Relaxed surfaces of ZrSi2O6 (C2/c)

Miller indices refer to the conventional cell with roughly a = 12.2 Å, b = 8.6 Å, c = 10.2 Å, beta = 118.5°. A slab's termination, or an adsorbate's site, needn't be the most stable one. Unless it was free, the lattice is the bulk crystal's, which may come from another functional.

A (100) slab (48 O, 16 Si and 8 Zr atoms), relaxed in r2SCAN with the first 32 atoms held:
72
Lattice="8.6455 0 0 0 10.2709 0 0 0 25.1833" pbc="T T F"
O 7.997 2.907 10.535
Si 4.455 4.262 10.509
O 0.649 8.042 10.535
Si 4.19 9.397 10.509
O 5.08 2.873 10.965
O 3.566 8.008 10.965
Zr 6.484 1.436 11.12
Zr 2.161 6.572 11.12
O 7.888 0 11.274
O 0.757 5.135 11.274
Si 0.132 3.746 11.73
O 3.674 5.101 11.704
Si 8.513 8.882 11.73
O 4.971 10.237 11.704
O 1.3 2.763 12.293
O 7.345 7.899 12.293
O 7.662 3.951 12.891
O 0.984 9.087 12.891
O 6.329 1.707 13.234
O 2.317 6.843 13.234
O 3.353 1.721 13.596
O 5.293 6.856 13.596
Si 2 2.558 13.734
Si 6.646 7.694 13.734
Zr 4.673 0.305 13.815
Zr 3.972 5.44 13.815
Si 6.646 3.187 13.896
Si 2 8.322 13.896
O 5.293 4.025 14.034
O 3.353 9.16 14.034
O 2.317 4.038 14.396
O 6.329 9.174 14.396
O 3.943 0.209 7.604
O 1.788 4.477 7.555
O 4.703 5.344 7.604
O 6.857 9.612 7.555
O 7.358 4.219 8.033
O 1.288 9.355 8.033
O 1.504 1.648 8.288
Si 3.163 5.098 8.266
O 7.142 6.783 8.288
Si 5.483 10.233 8.266
Si 2.426 0.257 8.4
Si 6.22 5.392 8.4
Zr 0.472 3.36 8.544
Zr 8.174 8.496 8.544
O 6.042 1.193 9.133
O 2.604 6.329 9.133
O 3.373 3.892 9.358
O 5.272 9.027 9.358
O 2.974 0.07 9.927
O 5.671 5.206 9.927
O 0.931 1.744 14.657
O 7.715 6.88 14.657
O 7.324 2.994 15.358
O 1.322 8.129 15.358
O 5.004 0.854 15.751
O 3.642 5.99 15.751
Si 8.58 2.087 15.898
Si 0.066 7.223 15.898
O 7.908 0.723 16.472
O 0.738 5.859 16.472
Zr 2.146 4.473 16.625
Zr 6.5 9.608 16.625
O 0.839 3.007 16.898
O 7.807 8.142 16.898
Si 4.694 1.636 17.12
O 3.783 2.898 17.139
Si 3.951 6.772 17.12
O 4.862 8.034 17.139
O 5.5 0.707 18.107
O 3.145 5.843 18.107

A (111) slab (72 O, 24 Si and 12 Zr atoms), relaxed in r2SCAN:
108
Lattice="7.4831 0 0 1.0513 13.3839 0 0 0 28.773" pbc="T T F"
O 1.66 9.774 7.707
O 6.802 8.378 7.779
O 7.352 4.041 7.983
O 5.164 6.414 8.135
Si 7.676 9.624 8.147
O 4.37 9.057 8.341
O 3.908 3.012 8.475
Zr 5.461 4.477 8.453
Si 5.446 7.915 8.648
O 1.437 1.371 8.681
Zr 1.518 3.416 8.881
O 7.057 10.782 9.022
O 3.067 11.856 8.983
O 3.784 0.398 9.218
O 2.482 5.167 9.268
Si 2.195 0.029 9.368
Zr 2.906 9.836 9.403
Si 4.399 1.848 9.557
O 5.998 1.857 9.597
O 2.153 7.884 9.696
O 5.805 8.065 10.229
O 5.729 4.656 10.308
Si 2.043 6.392 10.269
O 7.956 6.03 10.622
Si 7.429 11.153 10.618
O 0.551 3.367 10.711
O 7.491 12.731 10.827
O 1.601 0.244 10.855
O 1.352 10.377 10.93
Zr 7.311 1.113 11.032
O 3.748 2.367 10.987
Si 7.137 4.731 11.098
O 3.851 9.443 11.428
O 6.207 10.474 11.409
Si 5.456 9.028 11.516
O 2.859 6.227 11.692
O 5.827 1.778 12.484
Si 4.183 1.933 12.49
O 6.705 4.808 12.62
O 5.971 8.317 12.846
O 3.503 0.523 12.888
Zr 2.37 10.011 12.928
O 2.752 11.916 13.025
O 0.871 1.106 13.106
O 1.522 7.949 13.143
Si 2.417 6.556 13.218
Si 2.074 0.023 13.466
O 3.841 2.994 13.659
O 1.445 5.407 13.841
O 7.932 10.238 13.926
Si 7.404 4.902 14.076
O 7.298 12.928 14.067
O 3.648 6.725 14.228
Zr 6.756 1.5 14.387
Zr 7.282 8.192 14.387
O 3.432 9.658 14.545
O 7.266 3.455 14.706
Si 7.16 11.482 14.697
O 6.632 6.145 14.847
O 5.635 10.976 14.932
O 2.188 0.006 15.114
Si 3.955 2.976 15.307
O 5.558 8.434 15.63
Si 4.663 9.828 15.555
O 5.159 1.893 15.667
O 4.329 4.467 15.748
Zr 4.711 6.373 15.845
O 2.526 2.477 15.885
O 1.11 8.066 15.927
O 7.859 11.576 16.153
Si 1.846 1.067 16.283
O 0.203 1.222 16.289
O 4.221 10.157 17.081
O 3.229 6.94 17.345
Si 1.624 7.355 17.257
O 0.874 5.909 17.364
Zr 6.202 1.886 17.741
Si 7.427 11.652 17.675
O 2.281 0.632 17.786
O 5.729 6.006 17.843
O 4.429 2.755 17.918
O 7.073 3.653 17.947
O 6.529 13.016 18.062
Si 7.134 5.23 18.155
O 6.608 10.353 18.151
O 1.276 8.318 18.544
Si 5.038 9.992 18.504
O 1.352 11.728 18.465
O 4.927 8.5 19.077
O 7.515 1.142 19.176
Si 1.63 1.151 19.216
Si 3.835 2.97 19.405
Zr 4.174 6.547 19.37
O 4.598 11.217 19.505
O 2.246 2.602 19.555
O 4.014 4.527 19.79
O 7.507 5.601 19.751
Zr 5.563 12.967 19.892
O 4.592 1.629 20.092
Si 1.635 8.469 20.125
Zr 1.62 11.907 20.32
O 3.172 13.371 20.299
O 2.71 7.326 20.432
Si 6.887 6.759 20.626
O 1.917 9.97 20.638
O 7.212 12.343 20.79
O 7.762 8.006 20.994
O 5.42 6.609 21.066

A (110) slab (48 O, 16 Si and 8 Zr atoms), relaxed in r2SCAN with the first 24 atoms held:
72
Lattice="7.4831 0 0 3.5403 9.4839 0 0 0 28.3447" pbc="T T F"
Si 6.229 0.425 11.698
O 6.385 1.994 11.9
O 2.194 2.195 12.71
O 6.637 7.778 12.837
Zr 6.756 3.704 12.899
O 10.416 9.113 12.961
O 3.835 5.213 13.088
O 7.127 5.414 13.897
Si 7.283 6.983 14.1
O 8.843 7.409 14.245
Si 1.925 2.305 14.306
O 5.219 3.358 14.343
O 7.773 2.534 14.445
Si 9.861 8.66 14.408
Si 3.991 4.45 14.51
O 2.627 3.661 14.866
O 5.458 0.42 15.07
O 2.491 1.035 15.079
O 3.58 8.253 15.378
O 6.551 7.588 15.457
O 4.351 5.507 15.652
Zr 6.295 2.287 15.998
Zr 3.742 0 16.271
Zr 4.729 7.197 16.545
O 5.272 6.806 6.003
Si 5.222 7.01 7.5
O 2.666 0.015 7.731
O 7.476 1.23 7.83
Si 4.201 0.115 7.938
O 4.817 1.607 7.976
O 8.705 8.424 8.149
Si 6.316 2.166 8.224
O 4.042 7.796 8.312
O 6.17 6.346 8.598
O 6.45 3.574 8.826
O 9.035 5.49 8.904
Zr 1.202 0.222 9.269
Zr 9.84 7.171 9.455
Zr 7.294 5.233 9.779
O 1.692 1.942 10.1
O 10.443 9.31 10.327
O 5.977 8.725 10.461
O 3.632 6.389 10.748
O 8.052 7.083 10.7
O 3.428 3.743 10.944
Si 2.049 2.968 11.281
O 8.29 4.045 11.435
O 5.773 4.868 11.377
Si 7.183 8.291 11.411
Si 4.15 5.091 11.506
O 4.644 0.072 11.583
O 6.876 3.958 16.859
O 4.411 1.842 17.209
O 7.396 1.211 17.275
O 5.548 9.042 17.422
O 8.368 8.391 17.519
O 5.748 6.054 18.033
O 3.558 4.222 18.073
Si 7.022 5.011 18.077
O 8.43 5.815 18.123
O 3.242 7.248 18.096
Si 1.104 0.669 18.224
Si 3.571 2.63 18.445
Si 9.048 7.269 18.383
O 2.129 1.874 18.59
O 6.669 4.315 19.496
O 4.109 9.301 19.546
Zr 4.739 4.792 19.606
Si 3.505 7.803 19.723
O 4.295 2.806 19.891
O 9.353 7.728 19.937
O 4.275 6.635 20.479

A (31-1) slab (72 O, 24 Si and 12 Zr atoms), relaxed in r2SCAN:
108
Lattice="10.1232 0 0 3.8144 12.8719 0 0 0 26.0908" pbc="T T F"
O 5.201 10.229 7.634
O 2.505 2.484 8.135
O 10.766 4.668 8.051
O 7.683 11.729 8.085
Zr 6.904 9.827 8.446
Si 9.326 4.572 8.547
O 8.585 3.186 8.671
O 0.937 0.056 8.805
O 2.808 6.21 8.775
O 12.164 11.333 8.801
O 8.511 5.878 8.857
O 8.937 9.432 8.929
O 6.756 7.862 8.955
Si 1.859 1.327 9.099
Zr 3.984 10.898 9.068
Zr 2.381 4.263 9.217
Si 8.092 12.62 9.295
O 3.411 8.921 9.386
O 11.066 7.864 9.494
Si 2.585 7.569 9.633
Si 7.507 6.776 9.799
O 3.222 0.74 9.909
O 9.51 12.586 9.902
Si 9.891 8.804 9.997
O 1.189 2.425 10.144
Si 7.983 2.584 10.098
O 6.455 3.103 10.147
O 8.115 1.022 10.2
O 4.151 4.273 10.179
O 6.026 10.508 10.159
Zr 11.392 11.996 10.409
O 6.497 5.737 10.482
Si 5.62 4.364 10.737
O 8.707 7.564 10.849
O 1.417 4.766 11.103
O 10.419 9.861 11.126
O 13.355 11.557 11.14
O 2.773 7.108 11.209
O 8.799 3.389 11.273
Si 6.387 10.486 11.773
Si 1.892 6.047 12.035
O 7.935 10.783 12.019
Zr 0.817 2.75 12.09
O 5.98 9.005 12.308
O 10.29 0.932 12.415
O 5.705 4.228 12.375
O 10.657 6.809 12.535
Si 9.086 7.13 12.52
O 5.49 11.623 12.481
Si 3.98 12.199 12.452
O 10.503 12.265 12.665
O 2.609 2.405 12.839
O 8.183 5.87 12.822
Zr 7.74 3.915 13.045
Zr 9.647 10.351 13.045
O 7.297 1.961 13.269
O 2.748 5.425 13.251
O 8.792 8.437 13.425
Si 6.394 0.701 13.571
O 4.823 1.021 13.556
Si 5.191 8.503 13.639
O 3.681 9.079 13.61
O 9.775 3.602 13.715
O 5.189 6.898 13.675
O 13.314 11.698 13.783
Zr 4.54 5.08 14.001
Si 3.465 1.784 14.056
O 11.359 9.92 14.072
Si 12.908 10.217 14.318
O 6.681 4.442 14.818
O 2.584 0.722 14.881
O 3.939 3.065 14.988
O 5.939 9.145 14.951
O 8.876 10.841 14.965
O 6.773 0.266 15.242
Si 9.86 3.466 15.354
O 8.983 2.093 15.609
Zr 7.902 8.706 15.682
O 1.205 3.557 15.911
O 9.025 4.727 15.944
O 4.168 5.405 15.947
O 7.365 6.808 15.891
O 3.145 10.194 15.932
Si 7.497 5.247 15.993
Si 9.403 11.898 16.093
O 2.134 7.09 16.182
O 9.784 8.116 16.189
Si 7.973 1.054 16.292
Si 2.772 0.261 16.458
O 8.228 12.839 16.596
O 5.761 11.781 16.704
Si 11.202 8.082 16.796
Zr 2.976 3.568 16.874
Si 3.497 6.504 16.992
Zr 5.187 9.804 17.023
O 12.539 12.84 17.136
O 6.969 1.952 17.234
O 10.357 11.27 17.162
O 2.549 1.621 17.316
O 4.42 7.775 17.285
O 7.13 9.369 17.289
O 6.895 4.645 17.42
Si 6.154 3.259 17.544
Zr 12.39 10.875 17.644
O 4.714 3.163 18.04
O 2.851 5.347 17.956
O 11.611 8.973 18.005
O 3.97 10.473 18.457

A (011) slab (96 O, 32 Si and 16 Zr atoms), relaxed in r2SCAN with the first 62 atoms held:
144
Lattice="12.2166 0 0 -4.8303 12.5261 0 0 0 27.3695" pbc="T T F"
O -3.769 10.595 11.487
O -1.354 4.118 11.712
Si -0.986 7.622 11.67
Si 1.497 10.973 11.839
Si 7.537 1.176 11.861
Zr 11.009 1.882 11.867
O 2.673 12.077 11.925
O 6.651 12.518 11.889
O 2.515 0.447 12.03
O 3.385 2.955 12.016
O 0.815 2.589 12.13
Si 3.913 4.487 12.073
Zr 0.639 4.771 12.121
O 0.463 6.953 12.111
Zr -1.776 11.034 12.121
Si 9.582 5.056 12.169
O -2.107 6.587 12.226
O -1.237 9.095 12.212
O 5.992 9.992 12.316
Zr 2.486 7.661 12.375
Si 5.957 8.367 12.38
O 2.013 9.551 12.352
Si 7.167 11.096 12.403
O 2.632 5.425 12.529
Si 2.264 1.921 12.572
O 0.217 11.473 12.754
O 4.508 7.957 13.069
O 5.088 4.625 13.171
O 7.286 1.787 13.308
O 7.078 7.86 13.44
O 9.066 4.61 13.613
O 10.537 1.949 13.756
O 7.695 11.225 13.93
O 0.1 4.772 14.062
O 2.298 1.934 14.198
O -1.952 11.128 14.301
O 2.339 7.612 14.615
O 4.754 1.134 14.84
Si 5.122 4.638 14.798
Si 7.606 7.989 14.967
O 0.543 9.534 15.017
Si -3.401 10.719 14.989
Zr 0.07 11.424 14.995
O -3.436 9.093 15.053
O 4.663 12.498 15.144
Si 10.021 1.503 15.201
Zr 6.747 1.788 15.249
O 6.572 3.97 15.239
Zr 4.332 8.051 15.249
O 3.793 9.99 15.158
Si 3.474 2.072 15.297
O 4.871 6.112 15.34
O 2.093 12.132 15.258
O 4.002 3.604 15.354
O -0.117 7.008 15.444
Zr 8.594 4.677 15.503
Si -0.151 5.383 15.508
O 8.121 6.567 15.48
Si 1.058 8.112 15.531
O 8.74 2.442 15.657
Si 3.542 11.463 15.7
O 6.325 8.49 15.882
O 0.671 2.844 7.93
O 2.584 8.511 7.895
O -0.88 11.001 7.861
O -2.496 8.771 8.056
O 3.041 4.218 8.328
O -3.836 12.495 8.334
O 4.767 6.914 8.538
O 7.118 9.91 8.469
Zr -2.766 10.723 8.518
O 5.175 12.013 8.533
O 7.536 1.005 8.628
O 5.78 3.043 8.606
O 9.647 5.998 8.64
Si 5.677 10.561 8.714
O 8.918 3.467 8.791
Zr 4.867 4.799 8.802
O 7.059 5.626 8.842
Si 0.678 1.462 8.878
O 4.965 0.56 9.001
Zr 9.35 1.547 9.032
Si 1.731 3.576 9.019
Si 3.559 8.059 8.973
Si -2.398 7.555 9.124
Si 6.153 1.624 9.24
Zr 6.66 7.733 9.23
O 4.831 9.314 9.223
Si -0.165 11.528 9.231
Si 8.533 4.978 9.289
O 11.411 1.6 9.658
O 1.947 2.069 9.736
O -1.065 7.642 10.04
O 8.464 7.812 9.986
O -1.573 11.245 10.083
O 1.121 4.558 10.153
O 0.954 10.911 10.257
O 3.114 7.681 10.504
O 4.55 4.903 10.671
O 6.416 1.754 10.846
O 8.526 4.924 10.933
O 6.032 7.593 11.004
O 9.01 1.552 11.1
O -1.624 5.007 16.27
O 11.077 1.636 16.437
O -3.476 11.493 16.365
O 0.97 4.805 16.524
O 2.837 1.656 16.699
O -0.558 11.404 16.865
O 1.602 8.174 17.113
O 6.265 2.001 17.217
O 4.129 7.841 17.286
O 3.621 11.443 17.329
O 6.309 11.273 17.383
O 5.44 4.49 17.633
O 8.192 4.959 17.711
Si 11.07 1.581 18.08
Si 1.233 4.935 18.13
Si 2.721 7.557 18.138
O -2.275 9.771 18.146
Zr -4.105 11.353 18.14
Si 4.954 11.53 18.245
Zr 10.252 5.012 18.338
Si 5.656 2.983 18.351
O 2.421 5.999 18.368
Si -1.003 11.026 18.396
O 0.327 0.933 18.528
Si 6.708 5.097 18.492
Zr 2.519 1.76 18.568
O 10.685 3.092 18.578
O 9.956 0.561 18.73
O -0.15 5.554 18.741
Si -3.121 8.525 18.656
O 1.607 3.516 18.763
O -2.619 7.072 18.837
O -2.211 12.171 18.831
Zr 5.322 8.362 18.851
O 7.655 9.175 18.901
O 4.345 2.341 19.042
O 6.392 6.59 19.035
O 5.052 10.314 19.314
O 6.715 3.715 19.439
O 3.436 8.084 19.508
O -0.028 10.574 19.475

A (010) slab (72 O, 24 Si and 12 Zr atoms), relaxed in r2SCAN with the first 36 atoms held:
108
Lattice="10.2709 0 0 -4.5256 10.7813 0 0 0 27.7036" pbc="T T F"
Si 3.746 3.306 11.823
Si -3.136 7.475 11.823
Zr 7.703 0 12.041
O 8.042 2.111 12.339
O 2.839 8.67 12.339
O 5.135 2.85 12.448
O 5.745 7.931 12.448
O 1.152 0.219 12.66
O -1.184 4.466 12.674
O 1.794 6.315 12.674
O -0.542 10.562 12.66
O 2.763 3.868 12.991
O -2.154 6.913 12.991
O 6.301 0.581 13.696
Si 2.558 5.309 13.69
Si -1.949 5.472 13.69
O 4.58 10.2 13.696
Zr 6.572 2.695 13.852
Zr 4.309 8.086 13.852
Si 0.314 0.081 14.014
O 6.843 4.809 14.007
O 4.038 5.972 14.007
Si 0.296 10.7 14.014
O 0.109 1.522 14.713
O 0.501 9.259 14.713
O 4.057 0.924 15.029
O 1.721 5.172 15.043
O -1.111 5.61 15.043
O -3.447 9.857 15.029
O 8.008 2.54 15.256
O 2.873 8.241 15.256
O 5.101 3.28 15.365
O 5.779 7.501 15.365
Zr 5.44 5.391 15.662
Si -0.874 2.085 15.881
Si 1.483 8.696 15.881
O -0.207 3.735 7.786
O 0.817 7.046 7.786
O 2.314 2.214 8.198
O -1.704 8.568 8.198
O 9.492 0.62 8.301
O 1.388 10.161 8.301
O 3.853 4.338 8.721
Zr 0.305 5.391 8.666
O 7.028 6.443 8.721
O 4.997 1.932 8.784
Zr 0.378 2.159 8.813
Zr 0.231 8.622 8.813
O 5.884 8.849 8.784
Si 3.601 2.723 8.967
Si -2.991 8.058 8.967
Si 5.43 0.478 9.392
Si 5.451 10.303 9.392
O 1.103 0.272 9.866
O 1.707 4.809 9.91
Si 3.255 5.296 9.943
Si 7.626 5.485 9.943
O -1.097 5.972 9.91
O -0.493 10.509 9.866
O 7.703 3.899 10.315
O 3.178 6.883 10.315
O -0.244 2.81 10.64
O 0.854 7.971 10.64
O 6.408 0.544 10.66
O 3.159 2.292 10.66
O -2.549 8.489 10.66
O 4.473 10.237 10.66
O 4.146 4.705 11.125
O 6.734 6.076 11.125
Zr 2.568 0 11.266
Si 8.767 3.341 11.484
Si 2.113 7.441 11.484
Si 4.376 2.05 16.22
Si 6.504 8.731 16.22
Zr 0.305 5.391 16.438
O 8.997 0.685 16.579
O 1.884 10.096 16.579
O -0.286 3.098 17.044
O 6.735 4.847 17.043
O 4.145 5.935 17.043
O 0.896 7.683 17.044
O 3.117 2.581 17.063
O -2.507 8.2 17.063
O 5.441 1.492 17.388
O 5.44 9.289 17.388
Si 9.889 0.094 17.76
O 1.166 0.581 17.794
O 1.77 5.119 17.838
O -1.16 5.662 17.838
O -0.556 10.2 17.794
Si 0.992 10.687 17.76
Si 7.714 4.912 18.311
Si 3.167 5.869 18.311
Si -0.729 2.668 18.737
Si 1.338 8.113 18.737
Zr 2.494 3.232 18.89
O 8.146 3.459 18.919
O 2.734 7.323 18.919
Zr -1.884 7.549 18.89
Zr 2.568 0 19.038
O 9.29 1.052 18.983
O 1.59 9.729 18.983
O 3.651 4.771 19.402
O 7.23 6.01 19.402
O 0.559 3.177 19.506
O 0.051 7.604 19.506
O 3.079 1.655 19.918
O -2.47 9.126 19.918
